Relaxed surfaces of HoThCo4 (F-43m)

Miller indices refer to the conventional cell with roughly a = 7.3 Å. A slab's termination, or an adsorbate's site, needn't be the most stable one. Unless it was free, the lattice is the bulk crystal's, which may come from another functional.

A (100) slab with C added as an adsorbate (1 C, 24 Co, 6 Ho and 6 Th atoms, net moment 19.7 μB), relaxed in RPBE with the first 19 atoms held:
37
Lattice="7.2794 0 0 0 7.2794 0 0 0 26.5391" pbc="T T F"
Ho 0 0 6.655
Co 4.646 0.756 7.688
Co 6.529 2.622 7.685
Co 0.75 4.657 7.685
Co 2.633 6.524 7.688
Th 2.241 2.241 7.95
Th 5.038 5.038 7.95
Co 6.451 0.826 9.285
Co 4.58 2.695 9.341
Co 2.699 4.584 9.341
Co 0.828 6.453 9.285
Ho 3.64 0 10.14
Ho 0 3.64 10.121
Co 0.967 0.97 11.082
Co 2.716 2.724 11.086
Co 4.564 4.555 11.086
Co 6.312 6.309 11.082
Th 5.486 1.82 12.02
Th 1.794 5.46 12.02
Co 2.705 0.913 12.941
Co 6.311 4.613 12.949
Co 4.558 6.352 12.94
Co 0.973 2.665 12.951
Ho 3.622 3.655 13.927
Ho 0.012 7.26 13.946
Co 4.576 0.942 14.613
Co 0.765 4.399 14.724
Co 2.706 6.346 14.698
Co 6.399 2.76 14.767
Th 2.29 1.374 16.186
Th 5.011 5.929 16.186
Co 6.485 0.947 16.341
Co 4.584 2.847 16.337
Co 2.557 4.364 16.42
Co 0.725 6.196 16.424
C 2.527 6.166 16.711
Ho 7.227 3.589 17.356

A (100) slab (24 Co, 6 Ho and 6 Th atoms, net moment 20.8 μB), relaxed in RPBE with the first 19 atoms held:
36
Lattice="7.2794 0 0 0 7.2794 0 0 0 26.5391" pbc="T T F"
Ho 0 0 6.655
Co 4.646 0.756 7.688
Co 6.529 2.622 7.685
Co 0.75 4.657 7.685
Co 2.633 6.524 7.688
Th 2.241 2.241 7.95
Th 5.038 5.038 7.95
Co 6.451 0.826 9.285
Co 4.58 2.695 9.341
Co 2.699 4.584 9.341
Co 0.828 6.453 9.285
Ho 3.64 0 10.14
Ho 0 3.64 10.121
Co 0.967 0.97 11.082
Co 2.716 2.724 11.086
Co 4.564 4.555 11.086
Co 6.312 6.309 11.082
Th 5.486 1.82 12.02
Th 1.794 5.46 12.02
Co 2.709 0.909 12.948
Co 6.309 4.598 12.949
Co 4.554 6.357 12.948
Co 0.956 2.665 12.951
Ho 3.628 3.629 13.898
Ho 7.265 7.263 13.917
Co 4.565 0.928 14.697
Co 2.689 6.328 14.696
Co 6.435 2.798 14.755
Co 0.813 4.445 14.754
Th 2.224 1.389 16.086
Th 5.017 5.874 16.096
Co 6.526 0.992 16.349
Co 4.625 2.874 16.345
Co 2.619 4.381 16.347
Co 0.734 6.244 16.352
Ho 7.256 3.621 17.377

A (100) slab with CH3 added as an adsorbate (1 C, 24 Co, 3 H, 6 Ho and 6 Th atoms, net moment 19.7 μB), relaxed in RPBE with the first 19 atoms held:
40
Lattice="7.2794 0 0 0 7.2794 0 0 0 26.5391" pbc="T T F"
Ho 0 0 6.655
Co 4.646 0.756 7.688
Co 6.529 2.622 7.685
Co 0.75 4.657 7.685
Co 2.633 6.524 7.688
Th 2.241 2.241 7.95
Th 5.038 5.038 7.95
Co 6.451 0.826 9.285
Co 4.58 2.695 9.341
Co 2.699 4.584 9.341
Co 0.828 6.453 9.285
Ho 3.64 0 10.14
Ho 0 3.64 10.121
Co 0.967 0.97 11.082
Co 2.716 2.724 11.086
Co 4.564 4.555 11.086
Co 6.312 6.309 11.082
Th 5.486 1.82 12.02
Th 1.794 5.46 12.02
Co 0.973 2.661 12.945
Co 6.321 4.612 12.942
Co 2.721 0.911 12.952
Co 4.558 6.37 12.955
Ho 3.665 3.663 13.883
Ho 7.258 7.25 13.938
Co 4.602 0.952 14.708
Co 6.472 2.816 14.714
Co 2.679 6.337 14.717
Co 0.842 4.486 14.759
Th 2.145 1.465 15.981
Th 5.01 5.93 16.069
Co 4.676 2.872 16.313
Co 2.651 4.338 16.335
Co 6.594 1.084 16.405
Co 0.722 6.182 16.469
Ho 7.255 3.654 17.348
C 0.342 0.36 18.034
H 0.699 6.521 18.181
H 1.208 0.926 18.473
H 6.845 0.407 18.818

A (100) slab with CH3 added as an adsorbate (1 C, 24 Co, 3 H, 6 Ho and 6 Th atoms, net moment 20.5 μB), relaxed in RPBE with the first 19 atoms held:
40
Lattice="7.2794 0 0 0 7.2794 0 0 0 26.5391" pbc="T T F"
Ho 0 0 6.655
Co 4.646 0.756 7.688
Co 6.529 2.622 7.685
Co 0.75 4.657 7.685
Co 2.633 6.524 7.688
Th 2.241 2.241 7.95
Th 5.038 5.038 7.95
Co 6.451 0.826 9.285
Co 4.58 2.695 9.341
Co 2.699 4.584 9.341
Co 0.828 6.453 9.285
Ho 3.64 0 10.14
Ho 0 3.64 10.121
Co 0.967 0.97 11.082
Co 2.716 2.724 11.086
Co 4.564 4.555 11.086
Co 6.312 6.309 11.082
Th 5.486 1.82 12.02
Th 1.794 5.46 12.02
Co 6.452 4.489 12.83
Co 4.508 6.422 12.811
Co 2.663 0.958 12.94
Co 0.995 2.689 12.959
Ho 3.956 3.982 14.076
Ho 6.941 6.924 14.14
Co 4.495 0.974 14.588
Co 6.419 2.646 14.604
Co 2.646 6.493 14.66
Co 0.953 4.434 14.761
Th 1.75 1.868 15.817
Co 4.272 2.596 16.356
Co 1.059 6.179 16.387
Co 2.905 4.612 16.506
Co 6.4 1.108 16.553
Th 4.324 6.849 16.846
Ho 6.45 3.915 16.966
C 0.014 1.751 18.369
H 1.112 1.861 18.515
H 7.035 0.878 18.987
H 6.87 2.6 18.971

A (100) slab (24 Co, 6 Ho and 6 Th atoms, net moment 20.3 μB), relaxed in RPBE with the first 19 atoms held:
36
Lattice="7.2794 0 0 0 7.2794 0 0 0 26.5391" pbc="T T F"
Ho 0 0 6.655
Co 4.646 0.756 7.688
Co 6.529 2.622 7.685
Co 0.75 4.657 7.685
Co 2.633 6.524 7.688
Th 2.241 2.241 7.95
Th 5.038 5.038 7.95
Co 6.451 0.826 9.285
Co 4.58 2.695 9.341
Co 2.699 4.584 9.341
Co 0.828 6.453 9.285
Ho 3.64 0 10.14
Ho 0 3.64 10.121
Co 0.967 0.97 11.082
Co 2.716 2.724 11.086
Co 4.564 4.555 11.086
Co 6.312 6.309 11.082
Th 5.486 1.82 12.02
Th 1.794 5.46 12.02
Co 6.458 4.477 12.824
Co 4.492 6.442 12.804
Co 2.668 0.978 12.928
Co 0.964 2.681 12.954
Ho 4.013 4.012 14.113
Ho 6.913 6.91 14.133
Co 4.436 1.027 14.622
Co 2.616 6.486 14.625
Co 6.46 2.612 14.676
Co 1.03 4.459 14.68
Th 1.778 1.872 15.78
Co 4.413 2.631 16.431
Co 1.014 6.5 16.442
Co 6.373 0.936 16.465
Co 2.713 4.553 16.461
Ho 6.689 4.218 16.837
Th 4.149 6.777 16.847

A (100) slab with C added as an adsorbate (1 C, 24 Co, 6 Ho and 6 Th atoms, net moment 19.9 μB), relaxed in RPBE with the first 19 atoms held:
37
Lattice="7.2794 0 0 0 7.2794 0 0 0 26.5391" pbc="T T F"
Ho 0 0 6.655
Co 4.646 0.756 7.688
Co 6.529 2.622 7.685
Co 0.75 4.657 7.685
Co 2.633 6.524 7.688
Th 2.241 2.241 7.95
Th 5.038 5.038 7.95
Co 6.451 0.826 9.285
Co 4.58 2.695 9.341
Co 2.699 4.584 9.341
Co 0.828 6.453 9.285
Ho 3.64 0 10.14
Ho 0 3.64 10.121
Co 0.967 0.97 11.082
Co 2.716 2.724 11.086
Co 4.564 4.555 11.086
Co 6.312 6.309 11.082
Th 5.486 1.82 12.02
Th 1.794 5.46 12.02
Co 6.452 4.48 12.805
Co 4.483 6.448 12.799
Co 2.672 0.964 12.927
Co 0.958 2.677 12.939
Ho 6.914 6.919 14.132
Ho 4.057 4.063 14.187
Co 4.45 1 14.617
Co 0.988 4.47 14.634
Co 6.474 2.63 14.682
Co 2.631 6.505 14.664
Th 1.781 1.871 15.753
Co 4.521 2.627 16.434
Co 1.029 6.568 16.436
Co 6.397 0.964 16.469
Co 2.605 4.595 16.454
C 4.397 4.401 16.837
Ho 6.773 4.285 16.962
Th 4.252 6.852 17.004
